Relaxed structures: Ir(111) on Zr-ended CaZrO3(010) (orthorhombic perovskite structure)

The metal film is strained to fit the substrate, and the learned potential PET-MAD placed it. DFT then relaxed the substrate's upper half and the film's two nearest planes, with the rest of the film rigid.

The strained film alone (40 Ir atoms), relaxed in r2SCAN+rVV10:
40
Lattice="5.5648 0 0 0 11.5106 0 0 0 34.1428" pbc="T T F"
Ir 2.718 0.403 22.034
Ir 5.449 0.426 22.039
Ir 1.161 2.656 22.012
Ir 3.933 2.67 22.017
Ir 0.566 7.273 22.012
Ir 3.339 7.274 22.015
Ir 2.029 5.064 22.057
Ir 4.819 5.067 22.058
Ir 1.474 9.666 22.054
Ir 4.271 9.655 22.052
Ir 1.28 1.162 24.209
Ir 4.058 1.166 24.218
Ir 2.433 3.448 24.192
Ir 5.218 3.447 24.194
Ir 0.703 5.772 24.225
Ir 3.482 5.773 24.228
Ir 1.856 8.059 24.201
Ir 4.637 8.059 24.192
Ir 0.145 10.375 24.219
Ir 2.925 10.375 24.218
Ir 2.642 1.913 26.369
Ir 5.425 1.913 26.369
Ir 0.973 4.215 26.369
Ir 3.755 4.215 26.369
Ir 2.086 6.517 26.369
Ir 4.868 6.517 26.369
Ir 0.416 8.82 26.369
Ir 3.199 8.82 26.369
Ir 1.529 11.122 26.369
Ir 4.312 11.122 26.369
Ir 0.045 0.378 28.583
Ir 2.828 0.378 28.583
Ir 1.158 2.681 28.583
Ir 3.941 2.681 28.583
Ir 2.271 4.983 28.583
Ir 5.054 4.983 28.583
Ir 0.602 7.285 28.583
Ir 3.384 7.285 28.583
Ir 1.715 9.587 28.583
Ir 4.497 9.587 28.583

The substrate's slab alone (16 Ca, 48 O and 16 Zr atoms), relaxed in r2SCAN+rVV10:
80
Lattice="5.5648 0 0 0 11.5106 0 0 0 34.1428" pbc="T T F"
O 3.323 2.582 5.5
O 5.023 5.46 5.5
O 3.323 8.337 5.5
O 5.023 11.215 5.5
Ca 2.917 0.357 5.663
Ca 5.43 3.235 5.663
Ca 2.917 6.112 5.663
Ca 5.43 8.99 5.663
O 1.04 1.773 7.01
O 1.742 4.651 7.01
O 1.04 7.528 7.01
O 1.742 10.406 7.01
Zr 0.019 0.017 7.43
Zr 2.763 2.894 7.43
Zr 0.019 5.772 7.43
Zr 2.763 8.65 7.43
O 3.821 1.076 7.862
O 4.525 3.954 7.862
O 3.821 6.832 7.862
O 4.525 9.709 7.862
O 0.599 0.243 9.471
Ca 5.496 2.574 9.476
O 2.183 3.121 9.471
Ca 2.85 5.451 9.476
O 0.599 5.999 9.471
Ca 5.496 8.329 9.476
O 2.183 8.876 9.471
Ca 2.85 11.207 9.476
O 3.879 1.15 11
O 4.468 4.028 11
O 3.879 6.906 11
O 4.468 9.783 11
Zr 2.779 2.876 11.458
Zr 0.003 5.753 11.459
Zr 2.779 8.631 11.458
Zr 0.003 11.509 11.459
O 1.095 1.729 11.929
O 1.687 4.607 11.929
O 1.095 7.484 11.929
O 1.687 10.362 11.929
Ca 2.706 0.3 13.466
O 3.387 2.635 13.466
Ca 0.076 3.178 13.466
O 4.96 5.513 13.466
Ca 2.706 6.056 13.466
O 3.387 8.391 13.466
Ca 0.076 8.933 13.466
O 4.96 11.268 13.466
O 1.128 1.696 14.967
O 1.654 4.574 14.966
O 1.128 7.452 14.967
O 1.654 10.329 14.966
Zr 5.562 0.015 15.444
Zr 2.785 2.892 15.444
Zr 5.562 5.77 15.444
Zr 2.785 8.648 15.444
O 3.899 1.172 15.947
O 4.448 4.049 15.948
O 3.899 6.927 15.947
O 4.448 9.805 15.948
O 0.634 0.221 17.46
O 2.148 3.099 17.46
O 0.634 5.977 17.46
O 2.148 8.854 17.46
Ca 5.408 2.624 17.583
Ca 2.939 5.502 17.583
Ca 5.408 8.379 17.583
Ca 2.939 11.257 17.583
O 3.983 1.303 19.013
O 4.364 4.181 19.013
O 3.983 7.059 19.013
O 4.364 9.936 19.013
Zr 2.654 2.866 19.369
Zr 0.129 5.743 19.369
Zr 2.654 8.621 19.369
Zr 0.129 11.498 19.369
O 1.073 1.756 19.832
O 1.71 4.634 19.832
O 1.073 7.511 19.832
O 1.71 10.389 19.832

The strained film alone (40 Ir atoms), relaxed in r2SCAN+rVV10:
40
Lattice="5.5648 0 0 0 11.5106 0 0 0 34.1428" pbc="T T F"
Ir 2.757 0.684 22.196
Ir 5.54 0.684 22.196
Ir 1.088 2.986 22.196
Ir 3.87 2.986 22.196
Ir 2.201 5.288 22.196
Ir 4.983 5.288 22.196
Ir 0.531 7.591 22.196
Ir 3.314 7.591 22.196
Ir 1.644 9.893 22.196
Ir 4.426 9.893 22.196
Ir 1.356 1.422 24.368
Ir 4.138 1.422 24.368
Ir 2.469 3.724 24.368
Ir 5.251 3.724 24.368
Ir 0.8 6.026 24.368
Ir 3.582 6.026 24.368
Ir 1.913 8.328 24.368
Ir 4.695 8.328 24.368
Ir 0.243 10.63 24.368
Ir 3.026 10.63 24.368
Ir 2.718 2.175 26.525
Ir 5.5 2.175 26.525
Ir 1.049 4.477 26.525
Ir 3.831 4.477 26.525
Ir 2.162 6.779 26.525
Ir 4.944 6.779 26.525
Ir 0.492 9.081 26.525
Ir 3.275 9.081 26.525
Ir 1.605 11.383 26.525
Ir 4.388 11.383 26.525
Ir 0.121 0.64 28.738
Ir 2.904 0.64 28.738
Ir 1.234 2.942 28.738
Ir 4.016 2.942 28.738
Ir 2.347 5.244 28.738
Ir 5.129 5.244 28.738
Ir 0.678 7.546 28.738
Ir 3.46 7.546 28.738
Ir 1.791 9.848 28.738
Ir 4.573 9.848 28.738
